Relaxed structures: Pm-3m Ti3InN(100) on Cmcm CaTi2O4(001)

5 cells of Ti3InN(100) on 6 of CaTi2O4(001), with [02-1] along [100]; the film is strained by +3.8% and −1.4% in the plane and −1.2% along its normal. The learned potential PET-MAD placed the film on the substrate, for up to three pairs of terminations. DFT then relaxed up to 6 Å on each side of the interface, with the rest of the substrate held and the rest of the film rigid, and the same atoms of each slab alone.

The interface (18 Ca, 15 In, 15 N, 72 O and 81 Ti atoms), relaxed in r2SCAN+rVV10:
201
Lattice="9.2103 0 0 0 9.6996 0 0 0 40.32" pbc="T T F"
Ca 0.004 1.045 7.337
Ca 3.074 1.045 7.337
Ca 6.144 1.045 7.337
O 0.003 4.346 7.311
O 3.073 4.346 7.311
O 6.143 4.346 7.311
Ca 1.539 5.895 7.337
Ca 4.609 5.895 7.337
Ca 7.679 5.895 7.337
O 1.538 9.196 7.311
O 4.608 9.196 7.311
O 7.678 9.196 7.311
O 1.537 2.244 8.574
O 4.607 2.244 8.574
O 7.677 2.244 8.574
O 0.002 7.094 8.574
O 3.072 7.094 8.574
O 6.142 7.094 8.574
Ti 0.005 3.653 9.02
Ti 3.075 3.653 9.02
Ti 6.145 3.653 9.02
Ti 1.54 8.502 9.02
Ti 4.61 8.502 9.02
Ti 7.68 8.502 9.02
O 1.538 4.849 9.714
O 4.608 4.849 9.714
O 7.678 4.849 9.714
O 0.003 9.698 9.714
O 3.073 9.698 9.714
O 6.143 9.698 9.714
Ti 1.537 1.206 10.356
Ti 4.607 1.206 10.356
Ti 7.677 1.206 10.356
Ti 0.002 6.056 10.356
Ti 3.072 6.056 10.356
Ti 6.142 6.056 10.356
O 0.001 2.586 10.756
O 3.071 2.586 10.756
O 6.141 2.586 10.756
O 1.536 7.436 10.756
O 4.606 7.436 10.756
O 7.676 7.436 10.756
O 1.535 0.594 12.185
O 4.605 0.594 12.185
O 7.675 0.594 12.185
Ca 1.535 3.679 12.185
Ca 4.605 3.679 12.185
Ca 7.675 3.679 12.185
O 0 5.444 12.185
O 3.07 5.444 12.185
O 6.14 5.444 12.185
Ca 0 8.528 12.185
Ca 3.07 8.528 12.185
Ca 6.14 8.528 12.185
O 0 2.589 13.621
O 3.07 2.589 13.621
O 6.14 2.589 13.621
O 1.535 7.438 13.621
O 4.605 7.438 13.621
O 7.675 7.438 13.621
Ti 1.535 1.2 14.05
Ti 4.605 1.2 14.05
Ti 7.675 1.2 14.05
Ti 0 6.05 14.05
Ti 3.07 6.05 14.05
Ti 6.14 6.05 14.05
O 0 0 14.692
O 3.07 0 14.692
O 6.14 0 14.692
O 1.535 4.85 14.692
O 4.605 4.85 14.692
O 7.675 4.85 14.692
Ti 0 3.65 15.335
Ti 3.07 3.65 15.335
Ti 6.14 3.65 15.335
Ti 1.535 8.499 15.335
Ti 4.605 8.499 15.335
Ti 7.675 8.499 15.335
O 1.535 2.261 15.764
O 4.605 2.261 15.764
O 7.675 2.261 15.764
O 0 7.111 15.764
O 3.07 7.111 15.764
O 6.14 7.111 15.764
O 3.079 4.329 17.102
O 6.145 4.257 17.147
O 7.7 9.142 17.134
Ca 6.132 1.145 17.221
O 9.199 4.232 17.164
Ca 1.507 6.026 17.232
Ca 7.688 5.991 17.23
Ca 4.616 6.074 17.213
O 1.502 9.104 17.162
O 4.591 9.105 17.157
Ca 3.051 1.139 17.259
Ca 0.008 1.223 17.27
O 4.608 2.304 18.544
O 3.072 7.207 18.616
O 6.139 7.203 18.591
O 9.202 7.151 18.601
O 7.682 2.27 18.657
O 1.512 2.351 18.686
Ti 3.08 3.711 18.938
Ti 6.118 3.583 19.027
Ti 7.689 8.52 18.993
Ti 1.474 8.513 19.068
Ti 9.174 3.615 19.183
Ti 4.573 8.508 19.175
O 4.649 4.965 19.441
O 2.953 0.117 19.508
O 6.128 0.076 19.487
O 1.521 4.942 19.454
O 7.643 4.913 19.526
O 0.032 0.093 19.561
Ti 3.043 6.028 20.235
Ti 6.174 6.085 20.243
Ti 7.613 1.129 20.429
Ti 4.513 1.273 20.356
Ti 9.167 6.065 20.475
Ti 1.627 1.447 20.601
O 3.182 2.797 20.629
O 6.153 2.513 20.71
O 1.517 7.386 20.697
O 7.684 7.514 20.671
O 4.735 7.389 20.849
O 9.088 2.53 20.975
Ti 5.242 8.931 22.217
N 7.106 0.263 22.434
Ti 0.418 3.928 22.353
Ti 3.388 3.24 22.486
N 8.965 5.926 22.541
Ti 5.998 2.202 22.64
Ti 4.456 6.213 22.571
Ti 1.598 7.016 22.619
Ti 7.921 7.899 22.562
N 1.682 2.071 22.682
N 5.179 4.197 22.714
Ti 2.631 0.202 22.782
Ti 8.967 1.21 22.772
N 3.369 8.074 22.825
Ti 7.031 5.052 22.872
Ti 6.974 0.17 24.628
In 4.327 1.236 24.743
Ti 1.571 2.286 24.709
In 7.977 3.112 24.681
In 2.455 5.101 24.66
Ti 8.954 6.025 24.672
In 6.175 7.051 24.714
In 0.595 8.923 24.657
Ti 5.132 4.102 24.792
Ti 3.496 8.023 24.798
N 7.084 0.236 26.72
Ti 2.462 0.255 26.737
Ti 8.906 1.201 26.688
Ti 7.083 5.08 26.734
N 8.92 6.055 26.745
Ti 1.542 7.026 26.738
N 1.53 2.181 26.759
Ti 6.144 2.167 26.773
Ti 3.357 3.177 26.804
Ti 0.603 4.114 26.778
N 5.226 4.124 26.795
Ti 4.314 6.072 26.789
N 3.382 8.017 26.805
Ti 8 7.994 26.759
Ti 5.256 8.967 26.814
Ti 7.067 0.24 28.811
In 4.303 1.209 28.82
Ti 1.54 2.18 28.811
In 7.987 3.149 28.82
Ti 5.224 4.12 28.811
In 2.461 5.089 28.82
Ti 8.909 6.06 28.811
In 6.145 7.029 28.82
Ti 3.383 8 28.811
In 0.619 8.969 28.82
N 7.058 0.236 30.829
N 1.532 2.176 30.829
N 5.216 4.116 30.829
N 8.9 6.056 30.829
N 3.374 7.996 30.829
Ti 2.462 0.24 30.928
Ti 8.903 1.203 30.923
Ti 6.146 2.18 30.928
Ti 3.377 3.143 30.923
Ti 0.62 4.12 30.928
Ti 7.061 5.083 30.923
Ti 4.304 6.06 30.928
Ti 1.535 7.023 30.923
Ti 7.989 8 30.928
Ti 5.219 8.963 30.923
Ti 7.067 0.236 32.848
Ti 1.541 2.176 32.848
Ti 5.225 4.116 32.848
Ti 8.909 6.056 32.848
Ti 3.383 7.996 32.848
In 4.304 1.205 33.004
In 7.989 3.145 33.004
In 2.462 5.085 33.004
In 6.146 7.025 33.004
In 0.62 8.965 33.004

The strained slab of Pm-3m Ti3InN(100) alone (15 In, 15 N and 45 Ti atoms), relaxed in r2SCAN+rVV10:
75
Lattice="9.2103 0 0 0 9.6996 0 0 0 24" pbc="T T F"
N 7.042 0.204 6.779
N 1.516 2.144 6.779
N 5.2 4.084 6.778
N 8.884 6.024 6.778
N 3.358 7.964 6.779
Ti 2.437 0.204 7.034
Ti 8.884 1.175 7.039
Ti 6.121 2.145 7.034
Ti 3.358 3.114 7.04
Ti 0.595 4.085 7.034
Ti 7.042 5.054 7.04
Ti 4.279 6.024 7.033
Ti 1.516 6.994 7.04
Ti 7.964 7.964 7.034
Ti 5.2 8.934 7.04
Ti 7.042 0.205 8.961
In 4.279 1.175 8.969
Ti 1.516 2.145 8.961
In 7.963 3.115 8.968
Ti 5.2 4.085 8.961
In 2.437 5.054 8.968
Ti 8.884 6.024 8.961
In 6.121 6.995 8.968
Ti 3.358 7.964 8.961
In 0.595 8.934 8.968
Ti 2.436 0.205 11.026
N 7.042 0.205 10.999
Ti 8.884 1.175 11.013
N 1.515 2.145 10.999
Ti 6.12 2.145 11.026
Ti 3.358 3.115 11.012
Ti 0.594 4.085 11.026
N 5.199 4.085 10.999
Ti 7.042 5.055 11.012
Ti 4.278 6.025 11.026
N 8.883 6.025 10.999
Ti 1.516 6.995 11.012
N 3.357 7.965 10.999
Ti 7.963 7.965 11.026
Ti 5.2 8.934 11.012
Ti 7.042 0.205 13.053
In 4.278 1.174 13.062
Ti 1.516 2.145 13.053
In 7.962 3.114 13.062
Ti 5.2 4.085 13.053
In 2.436 5.054 13.062
Ti 8.884 6.025 13.053
In 6.12 6.994 13.062
Ti 3.358 7.965 13.053
In 0.594 8.934 13.062
N 7.034 0.201 15.072
N 1.507 2.141 15.072
N 5.191 4.081 15.072
N 8.876 6.021 15.072
N 3.349 7.961 15.072
Ti 2.438 0.205 15.171
Ti 8.878 1.168 15.165
Ti 6.122 2.145 15.171
Ti 3.352 3.108 15.165
Ti 0.596 4.085 15.171
Ti 7.036 5.048 15.165
Ti 4.28 6.025 15.171
Ti 1.51 6.988 15.165
Ti 7.964 7.965 15.171
Ti 5.194 8.928 15.165
Ti 7.042 0.201 17.09
Ti 1.516 2.141 17.09
Ti 5.2 4.081 17.09
Ti 8.884 6.021 17.09
Ti 3.358 7.961 17.09
In 4.28 1.17 17.246
In 7.964 3.11 17.246
In 2.438 5.05 17.246
In 6.122 6.99 17.246
In 0.596 8.93 17.246

The interface (18 Ca, 15 In, 15 N, 72 O and 81 Ti atoms), relaxed in r2SCAN+rVV10:
201
Lattice="9.2103 0 0 0 9.6996 0 0 0 40.32" pbc="T T F"
O 3.068 2.514 7.079
O 6.138 2.514 7.079
O 9.208 2.514 7.079
O 1.533 7.363 7.079
O 4.603 7.363 7.079
O 7.673 7.363 7.079
Ti 1.534 1.379 7.659
Ti 4.604 1.379 7.659
Ti 7.674 1.379 7.659
Ti 3.069 6.229 7.659
Ti 6.139 6.229 7.659
Ti 9.209 6.229 7.659
O -0.001 0.096 8.157
O 3.069 0.096 8.157
O 6.139 0.096 8.157
O 1.534 4.946 8.157
O 4.604 4.946 8.157
O 7.674 4.946 8.157
Ti 0.002 3.697 8.7
Ti 3.072 3.697 8.7
Ti 6.142 3.697 8.7
Ti 1.537 8.547 8.7
Ti 4.607 8.547 8.7
Ti 7.677 8.547 8.7
O 1.535 2.293 9.265
O 4.605 2.293 9.265
O 7.675 2.293 9.265
O 0 7.143 9.265
O 3.07 7.143 9.265
O 6.14 7.143 9.265
Ca 0.001 1.144 10.645
Ca 3.071 1.144 10.645
Ca 6.141 1.144 10.645
O 3.069 4.255 10.609
O 6.139 4.255 10.609
O 9.209 4.255 10.609
Ca 1.536 5.994 10.645
Ca 4.606 5.994 10.645
Ca 7.676 5.994 10.645
O 1.534 9.105 10.609
O 4.604 9.105 10.609
O 7.674 9.105 10.609
O 1.535 2.261 12.035
O 4.605 2.261 12.035
O 7.675 2.261 12.035
O 0 7.111 12.035
O 3.07 7.111 12.035
O 6.14 7.111 12.035
Ti 0 3.65 12.464
Ti 3.07 3.65 12.464
Ti 6.14 3.65 12.464
Ti 1.535 8.499 12.464
Ti 4.605 8.499 12.464
Ti 7.675 8.499 12.464
O 0 0 13.107
O 3.07 0 13.107
O 6.14 0 13.107
O 1.535 4.85 13.107
O 4.605 4.85 13.107
O 7.675 4.85 13.107
Ti 1.535 1.2 13.749
Ti 4.605 1.2 13.749
Ti 7.675 1.2 13.749
Ti 0 6.05 13.749
Ti 3.07 6.05 13.749
Ti 6.14 6.05 13.749
O 0 2.589 14.178
O 3.07 2.589 14.178
O 6.14 2.589 14.178
O 1.535 7.438 14.178
O 4.605 7.438 14.178
O 7.675 7.438 14.178
O 1.535 0.594 15.614
O 4.605 0.594 15.614
O 7.675 0.594 15.614
Ca 1.535 3.679 15.614
Ca 4.605 3.679 15.614
Ca 7.675 3.679 15.614
O 0 5.444 15.614
O 3.07 5.444 15.614
O 6.14 5.444 15.614
Ca 0 8.528 15.614
Ca 3.07 8.528 15.614
Ca 6.14 8.528 15.614
O 0.005 2.583 17.044
O 6.122 2.584 17.038
O 1.506 7.435 17.038
O 4.615 7.426 17.034
O 3.079 2.608 17.062
O 7.693 7.459 17.055
Ti 1.561 1.225 17.458
Ti 4.589 1.206 17.482
Ti 7.661 1.209 17.47
Ti 3.053 6.049 17.461
Ti 6.188 6.073 17.466
Ti 9.183 6.066 17.471
O 9.207 0.021 18.077
O 7.671 4.809 18.09
O 1.531 4.852 18.09
O 4.613 4.884 18.1
O 3.046 9.675 18.08
O 6.155 9.689 18.125
Ti 0.019 3.652 18.742
Ti 4.594 8.504 18.718
Ti 6.115 3.634 18.758
Ti 3.079 3.699 18.848
Ti 1.496 8.511 18.751
Ti 7.719 8.522 18.868
O 3.022 7.117 19.137
O 7.624 2.245 19.166
O 1.607 2.281 19.189
O 4.587 2.28 19.225
O 6.236 7.132 19.193
O 9.176 7.111 19.221
Ca 4.666 6.039 20.343
Ca 3.098 0.987 20.424
Ca 6.078 0.99 20.434
Ca 0.058 1.22 20.435
Ca 7.729 5.756 20.508
Ca 1.512 6.05 20.5
O 9.207 3.967 20.625
O 6.082 4.199 20.589
O 3.069 4.468 20.602
O 4.462 8.819 20.59
O 1.486 9.06 20.6
O 7.763 9.269 20.608
Ti 5.992 4.01 22.547
Ti 4.108 8.219 22.537
Ti 9.032 3.495 22.552
Ti 1.381 8.894 22.594
Ti 3.135 4.777 22.699
N 2.298 6.925 22.73
Ti 7.878 0.055 22.784
N 0.48 1.206 22.786
N 4.172 2.947 22.82
N 7.78 5.19 22.84
N 5.98 9.009 22.919
Ti 6.833 7.063 23.17
Ti 5.07 1.173 23.294
Ti 2.339 2.073 23.26
Ti 0.442 6.108 23.308
Ti 0.418 1.154 24.926
In 7.003 2.179 24.893
Ti 7.715 4.942 24.944
In 4.998 5.983 24.876
Ti 2.391 7.024 24.917
In 3.158 0.068 24.974
Ti 4.269 3.229 24.978
In 1.389 4.071 24.961
In 8.777 8.079 24.977
Ti 5.924 8.874 25.003
Ti 5.076 1.156 26.916
Ti 2.309 2.132 26.904
Ti 0.441 6.016 26.872
Ti 6.873 6.972 26.944
Ti 7.829 0.201 27.014
N 0.468 1.173 26.982
N 4.154 3.089 26.989
Ti 8.743 3.101 27.02
Ti 3.241 5.048 27.017
N 7.822 5.048 26.973
N 2.274 6.969 26.968
N 5.975 8.918 27.013
Ti 5.993 4.071 27.068
Ti 4.117 7.936 27.053
Ti 1.376 8.924 27.058
In 3.219 0.188 29.044
Ti 0.457 1.159 29.035
In 6.904 2.128 29.044
Ti 4.141 3.099 29.035
In 1.377 4.068 29.044
Ti 7.825 5.039 29.035
In 5.061 6.008 29.044
Ti 2.299 6.979 29.035
In 8.746 7.947 29.044
Ti 5.983 8.919 29.035
Ti 7.82 0.182 31.147
N 0.449 1.155 31.053
Ti 2.294 2.122 31.147
N 4.133 3.095 31.053
Ti 5.978 4.062 31.147
N 7.817 5.035 31.053
Ti 0.452 6.002 31.147
N 2.291 6.975 31.053
Ti 4.136 7.942 31.147
N 5.975 8.915 31.053
Ti 5.063 1.159 31.152
Ti 8.747 3.099 31.152
Ti 3.221 5.039 31.152
Ti 6.905 6.979 31.152
Ti 1.379 8.919 31.152
Ti 0.458 1.155 33.072
Ti 4.142 3.095 33.072
Ti 7.826 5.035 33.072
Ti 2.3 6.975 33.072
Ti 5.984 8.915 33.072
In 3.221 0.184 33.228
In 6.905 2.124 33.228
In 1.379 4.064 33.228
In 5.063 6.004 33.228
In 8.747 7.944 33.228

The interface (18 Ca, 15 In, 15 N, 72 O and 81 Ti atoms), relaxed in r2SCAN+rVV10:
201
Lattice="9.2103 0 0 0 9.6996 0 0 0 40.32" pbc="T T F"
Ca 0.004 1.045 7.306
Ca 3.074 1.045 7.306
Ca 6.144 1.045 7.306
O 0.003 4.346 7.279
O 3.073 4.346 7.279
O 6.143 4.346 7.279
Ca 1.539 5.895 7.306
Ca 4.609 5.895 7.306
Ca 7.679 5.895 7.306
O 1.538 9.196 7.279
O 4.608 9.196 7.279
O 7.678 9.196 7.279
O 1.537 2.244 8.543
O 4.607 2.244 8.543
O 7.677 2.244 8.543
O 0.002 7.094 8.543
O 3.072 7.094 8.543
O 6.142 7.094 8.543
Ti 0.005 3.653 8.988
Ti 3.075 3.653 8.988
Ti 6.145 3.653 8.988
Ti 1.54 8.502 8.988
Ti 4.61 8.502 8.988
Ti 7.68 8.502 8.988
O 1.538 4.849 9.682
O 4.608 4.849 9.682
O 7.678 4.849 9.682
O 0.003 9.698 9.682
O 3.073 9.698 9.682
O 6.143 9.698 9.682
Ti 1.537 1.206 10.325
Ti 4.607 1.206 10.325
Ti 7.677 1.206 10.325
Ti 0.002 6.056 10.325
Ti 3.072 6.056 10.325
Ti 6.142 6.056 10.325
O 0.001 2.586 10.724
O 3.071 2.586 10.724
O 6.141 2.586 10.724
O 1.536 7.436 10.724
O 4.606 7.436 10.724
O 7.676 7.436 10.724
O 1.535 0.594 12.154
O 4.605 0.594 12.154
O 7.675 0.594 12.154
Ca 1.535 3.679 12.154
Ca 4.605 3.679 12.154
Ca 7.675 3.679 12.154
O 0 5.444 12.154
O 3.07 5.444 12.154
O 6.14 5.444 12.154
Ca 0 8.528 12.154
Ca 3.07 8.528 12.154
Ca 6.14 8.528 12.154
O 0 2.589 13.589
O 3.07 2.589 13.589
O 6.14 2.589 13.589
O 1.535 7.438 13.589
O 4.605 7.438 13.589
O 7.675 7.438 13.589
Ti 1.535 1.2 14.018
Ti 4.605 1.2 14.018
Ti 7.675 1.2 14.018
Ti 0 6.05 14.018
Ti 3.07 6.05 14.018
Ti 6.14 6.05 14.018
O 0 0 14.66
O 3.07 0 14.66
O 6.14 0 14.66
O 1.535 4.85 14.66
O 4.605 4.85 14.66
O 7.675 4.85 14.66
Ti 0 3.65 15.303
Ti 3.07 3.65 15.303
Ti 6.14 3.65 15.303
Ti 1.535 8.499 15.303
Ti 4.605 8.499 15.303
Ti 7.675 8.499 15.303
O 1.535 2.261 15.732
O 4.605 2.261 15.732
O 7.675 2.261 15.732
O 0 7.111 15.732
O 3.07 7.111 15.732
O 6.14 7.111 15.732
O 3.087 4.294 17.096
O 6.141 4.283 17.1
O 9.202 4.264 17.12
O 1.539 9.111 17.12
O 4.606 9.125 17.094
O 7.684 9.09 17.139
Ca 6.147 1.145 17.208
Ca 3.077 1.181 17.18
Ca 9.198 1.161 17.199
Ca 1.528 6.017 17.189
Ca 7.677 6.034 17.205
Ca 4.615 6.057 17.186
O 4.592 2.324 18.569
O 7.669 2.3 18.573
O 1.559 2.354 18.569
O 3.104 7.204 18.587
O 6.148 7.209 18.598
O 9.19 7.172 18.595
Ti 6.153 3.635 18.97
Ti 3.09 3.696 18.997
Ti 1.542 8.527 19.022
Ti 4.587 8.611 19.044
Ti 9.183 3.599 19.076
Ti 7.66 8.456 19.119
O 6.1 0.136 19.439
O 3.075 0.157 19.439
O 1.578 4.957 19.427
O 4.608 4.963 19.43
O 0.027 0.112 19.463
O 7.612 4.935 19.483
Ti 1.52 1.266 20.22
Ti 0.033 6.028 20.236
Ti 3.065 6.133 20.245
Ti 5.991 6.144 20.295
Ti 7.624 1.195 20.366
Ti 4.534 1.349 20.455
O 6.119 2.606 20.611
O 1.519 7.467 20.71
O 4.766 7.753 20.733
O 9.188 2.525 20.761
O 3.126 2.826 20.755
O 7.666 7.144 20.856
Ti 5.142 8.958 22.473
In 8.152 8.813 22.575
In 2.559 0.54 22.732
Ti 9.193 1.846 22.678
Ti 3.342 3.468 22.662
In 0.713 4.645 22.747
Ti 7.427 5.995 22.666
Ti 1.689 7.313 22.693
In 6.303 2.777 22.761
In 4.388 6.165 22.784
Ti 6.25 7.524 24.616
N 5.321 9.414 24.578
Ti 7.131 0.726 24.707
Ti 4.43 1.619 24.657
N 8.97 1.715 24.748
Ti 1.615 2.632 24.73
N 3.483 3.549 24.723
N 7.149 5.599 24.733
Ti 8.981 6.61 24.742
N 1.635 7.482 24.743
Ti 3.492 8.385 24.695
Ti 8.089 3.69 24.754
Ti 5.344 4.539 24.808
Ti 0.703 9.451 24.785
Ti 2.561 5.488 24.878
Ti 5.322 9.454 26.73
In 2.573 0.692 26.779
Ti 9.01 1.689 26.801
In 6.242 2.637 26.794
Ti 3.463 3.556 26.792
In 0.7 4.593 26.816
Ti 7.162 5.609 26.796
In 4.411 6.537 26.799
Ti 1.637 7.516 26.794
In 8.062 8.491 26.789
N 8.998 1.684 28.834
N 3.472 3.624 28.834
N 7.156 5.564 28.834
N 1.63 7.504 28.834
N 5.314 9.444 28.834
Ti 7.157 0.709 28.852
Ti 4.399 1.687 28.853
Ti 1.631 2.649 28.852
Ti 8.083 3.627 28.853
Ti 5.315 4.589 28.852
Ti 2.557 5.567 28.853
Ti 8.999 6.529 28.852
Ti 6.241 7.507 28.853
Ti 3.473 8.469 28.852
Ti 0.715 9.447 28.853
In 2.558 0.713 30.894
Ti 9.003 1.683 30.905
In 6.242 2.653 30.894
Ti 3.477 3.623 30.905
In 0.716 4.593 30.894
Ti 7.161 5.563 30.905
In 4.4 6.533 30.894
Ti 1.634 7.503 30.905
In 8.084 8.473 30.894
Ti 5.319 9.443 30.905
Ti 7.163 0.71 32.848
Ti 1.637 2.65 32.848
Ti 5.321 4.589 32.848
Ti 9.005 6.529 32.848
Ti 3.479 8.469 32.848
Ti 4.402 1.677 32.856
Ti 8.086 3.617 32.856
Ti 2.56 5.557 32.856
Ti 6.244 7.497 32.856
Ti 0.718 9.437 32.856
N 9.008 1.678 33.099
N 3.482 3.618 33.099
N 7.166 5.558 33.099
N 1.64 7.497 33.099
N 5.324 9.437 33.099

The strained slab of Pm-3m Ti3InN(100) alone (15 In, 15 N and 45 Ti atoms), relaxed in r2SCAN+rVV10:
75
Lattice="9.2103 0 0 0 9.6996 0 0 0 24" pbc="T T F"
In 2.601 0.775 6.753
In 6.285 2.715 6.751
In 0.759 4.655 6.753
In 4.443 6.595 6.752
In 8.127 8.534 6.751
Ti 9.048 1.744 6.893
Ti 3.523 3.685 6.893
Ti 7.206 5.624 6.893
Ti 1.68 7.565 6.893
Ti 5.365 9.505 6.893
Ti 7.205 0.775 8.917
Ti 4.442 1.745 8.93
N 9.047 1.745 8.881
Ti 1.679 2.715 8.916
N 3.521 3.685 8.881
Ti 8.127 3.685 8.93
Ti 5.364 4.655 8.917
Ti 2.6 5.625 8.93
N 7.205 5.625 8.881
Ti 9.047 6.595 8.916
N 1.679 7.565 8.881
Ti 6.285 7.565 8.93
Ti 3.521 8.535 8.916
Ti 0.758 9.505 8.93
N 5.363 9.505 8.881
Ti 9.047 1.746 10.936
Ti 3.521 3.686 10.936
Ti 7.205 5.626 10.936
Ti 1.679 7.566 10.936
Ti 5.363 9.505 10.936
In 2.6 0.776 10.952
In 6.284 2.716 10.952
In 0.758 4.655 10.952
In 4.442 6.595 10.952
In 8.126 8.535 10.952
Ti 7.202 0.771 13.002
Ti 4.444 1.75 13.004
N 9.043 1.746 12.984
Ti 1.676 2.711 13.002
N 3.517 3.686 12.984
Ti 8.128 3.69 13.004
Ti 5.36 4.651 13.002
Ti 2.602 5.629 13.004
N 7.201 5.626 12.984
Ti 9.044 6.591 13.002
N 1.675 7.566 12.984
Ti 6.286 7.569 13.004
Ti 3.518 8.531 13.002
Ti 0.759 9.509 13.004
N 5.359 9.506 12.984
In 2.603 0.775 15.045
In 6.287 2.715 15.045
In 0.761 4.655 15.045
In 4.445 6.595 15.045
In 8.129 8.535 15.045
Ti 9.047 1.745 15.055
Ti 3.521 3.685 15.055
Ti 7.206 5.625 15.055
Ti 1.679 7.565 15.055
Ti 5.363 9.505 15.055
Ti 7.208 0.772 16.999
Ti 4.447 1.739 17.007
Ti 1.682 2.712 16.999
Ti 8.131 3.679 17.007
Ti 5.366 4.652 16.999
Ti 2.605 5.619 17.007
Ti 9.05 6.592 16.999
Ti 6.289 7.559 17.007
Ti 3.524 8.531 16.999
Ti 0.762 9.499 17.007
N 9.053 1.74 17.25
N 3.527 3.68 17.25
N 7.211 5.62 17.25
N 1.685 7.56 17.25
N 5.369 9.5 17.25
